Relaxed point defects in AlGe (P-1)

Each is one defect in a periodic cell, named by the atoms that it adds and removes. Nearby atoms may have rearranged, and its site needn't be the most stable one. Unless it was free, the lattice is the bulk crystal's, which may come from another functional.

One interstitial S atom (Al32Ge32S), relaxed in r2SCAN with the lattice free:
65
Lattice="2.3592 -11.1833 0.0073 10.3751 1.3223 5.447 -10.8864 -6.0684 5.3358" pbc="T T T"
Ge 2.011 -11.633 1.076
Ge -0.199 -7.869 1.143
Ge 1.824 -4.121 1.187
Al -0.088 -10.318 1.579
Al 4.133 -10.288 1.627
Al -2.305 -6.604 1.659
Al 1.948 -6.553 1.659
Al -0.276 -2.866 1.667
Al 2.115 -10.8 3.55
Al 7.187 -11.03 3.734
Al -1.986 -10.65 3.652
Al 0.133 -6.966 3.704
Al 4.299 -6.726 3.709
Al -2.071 -3.244 3.747
Al 2.173 -3.158 3.689
Al -3.96 -14.362 3.815
Al 8.723 -7.056 3.788
Al -4.096 -6.985 3.77
Al 6.546 -3.336 3.751
S 6.024 -9.156 4.062
Ge -6.073 -13.063 4.214
Ge -4.074 -9.424 4.215
Ge 0.145 -9.4 4.231
Ge -1.944 -5.686 4.227
Ge -1.775 -13.071 4.256
Ge 9.124 -9.482 4.325
Ge 3.73 -9.094 4.331
Ge 6.616 -5.74 4.313
Ge -6.157 -5.633 4.297
Ge 2.194 -5.556 4.272
Ge 4.42 -2.163 4.324
Ge 8.683 -2.038 4.32
Ge 0.082 -1.945 4.264
Al 6.019 -9.032 6.448
Ge -6.839 -13.889 6.531
Ge -2.535 -13.944 6.534
Ge -4.725 -10.222 6.541
Ge 1.727 -13.957 6.571
Ge 8.175 -10.306 6.595
Ge -0.424 -10.202 6.573
Ge 3.767 -10.21 6.62
Ge -6.967 -6.48 6.59
Ge -2.586 -6.499 6.551
Ge 1.657 -6.47 6.604
Ge 5.895 -6.541 6.631
Ge 3.673 -2.765 6.65
Ge 7.951 -2.838 6.626
Al -4.694 -5.22 6.846
Al -0.366 -12.654 7.025
Al 3.896 -12.668 7.014
Al -6.846 -8.955 6.952
Al -2.557 -8.949 6.995
Al -4.638 -12.672 7.052
Al -0.446 -5.206 7.063
Al 3.827 -5.208 7.105
Al 1.711 -8.909 7.163
Al 5.87 -1.544 7.162
Al 2.141 -13.008 9.145
Al 4.199 -9.298 9.061
Al -0.083 -9.335 9.216
Al -2.091 -5.667 9.227
Al 2.064 -5.599 9.209
Ge 0.003 -11.79 9.626
Ge 0.011 -4.259 9.644
Ge 2.105 -8.036 9.706
